Relaxed surfaces of WTaC (P4/nmm)

Miller indices refer to the conventional cell with roughly a = 3.2 Å, c = 7.9 Å. A slab's termination, or an adsorbate's site, needn't be the most stable one. Unless it was free, the lattice is the bulk crystal's, which may come from another functional.

A (001) slab (4 C, 4 Ta and 4 W atoms), relaxed in RPBE:
12
Lattice="3.2156 0 0 0 3.2156 0 0 0 28.1926" pbc="T T F"
C 0.804 0.804 7.355
Ta 2.412 2.412 7.65
W 0.804 0.804 9.553
W 2.412 2.412 10.928
Ta 0.804 0.804 13.002
C 2.412 2.412 13.032
C 0.804 0.804 15.161
Ta 2.412 2.412 15.19
W 0.804 0.804 17.265
W 2.412 2.412 18.64
Ta 0.804 0.804 20.542
C 2.412 2.412 20.838

A (001) slab with H added as an adsorbate (16 C, 1 H, 16 Ta and 16 W atoms), relaxed in RPBE with the first 24 atoms held:
49
Lattice="6.4311 0 0 0 6.4311 0 0 0 28.1926" pbc="T T F"
C 0.804 0.804 6.105
C 4.019 0.804 6.105
C 0.804 4.019 6.105
C 4.019 4.019 6.105
Ta 2.412 2.412 6.4
Ta 5.627 2.412 6.4
Ta 2.412 5.627 6.4
Ta 5.627 5.627 6.4
W 0.804 0.804 8.303
W 4.019 0.804 8.303
W 0.804 4.019 8.303
W 4.019 4.019 8.303
W 2.412 2.412 9.678
W 5.627 2.412 9.678
W 2.412 5.627 9.678
W 5.627 5.627 9.678
Ta 0.804 0.804 11.752
Ta 4.019 0.804 11.752
C 2.412 2.412 11.782
C 5.627 2.412 11.782
Ta 0.804 4.019 11.752
Ta 4.019 4.019 11.752
C 2.412 5.627 11.782
C 5.627 5.627 11.782
C 0.803 0.803 13.913
C 4.02 0.803 13.913
C 0.803 4.02 13.913
C 4.02 4.02 13.913
Ta 2.412 2.412 13.953
Ta 5.627 2.412 13.955
Ta 2.412 5.627 13.955
Ta 5.627 5.627 13.957
W 0.822 0.822 16.021
W 4.001 0.822 16.021
W 0.822 4.001 16.021
W 4.001 4.001 16.021
W 5.627 2.412 17.407
W 2.412 5.627 17.407
W 5.627 5.627 17.377
W 2.412 2.412 17.501
Ta 0.77 0.77 19.268
Ta 4.053 0.77 19.268
Ta 0.77 4.053 19.268
Ta 4.053 4.053 19.268
C 5.627 2.412 19.625
C 2.412 5.627 19.625
C 5.627 5.627 19.588
C 2.412 2.412 19.77
H 2.412 2.412 20.875

A (001) slab with H added as an adsorbate (16 C, 1 H, 16 Ta and 16 W atoms), relaxed in RPBE with the first 24 atoms held:
49
Lattice="6.4311 0 0 0 6.4311 0 0 0 28.1926" pbc="T T F"
C 0.804 0.804 6.105
C 4.019 0.804 6.105
C 0.804 4.019 6.105
C 4.019 4.019 6.105
Ta 2.412 2.412 6.4
Ta 5.627 2.412 6.4
Ta 2.412 5.627 6.4
Ta 5.627 5.627 6.4
W 0.804 0.804 8.303
W 4.019 0.804 8.303
W 0.804 4.019 8.303
W 4.019 4.019 8.303
W 2.412 2.412 9.678
W 5.627 2.412 9.678
W 2.412 5.627 9.678
W 5.627 5.627 9.678
Ta 0.804 0.804 11.752
Ta 4.019 0.804 11.752
C 2.412 2.412 11.782
C 5.627 2.412 11.782
Ta 0.804 4.019 11.752
Ta 4.019 4.019 11.752
C 2.412 5.627 11.782
C 5.627 5.627 11.782
C 0.804 0.804 13.92
C 4.019 0.804 13.917
C 0.804 4.019 13.917
C 4.019 4.019 13.918
Ta 2.416 2.416 13.95
Ta 5.623 2.416 13.95
Ta 2.416 5.623 13.95
Ta 5.623 5.623 13.95
W 0.804 0.804 16.027
W 4.019 0.804 16.03
W 0.804 4.019 16.03
W 4.019 4.019 16.036
W 2.407 2.407 17.381
W 5.631 2.407 17.381
W 2.407 5.631 17.381
W 5.631 5.631 17.381
Ta 4.019 0.804 19.311
Ta 0.804 4.019 19.311
Ta 4.019 4.019 19.282
Ta 0.804 0.804 19.558
C 2.417 2.417 19.565
C 5.622 2.417 19.565
C 2.417 5.622 19.565
C 5.622 5.622 19.565
H 0.804 0.804 21.346
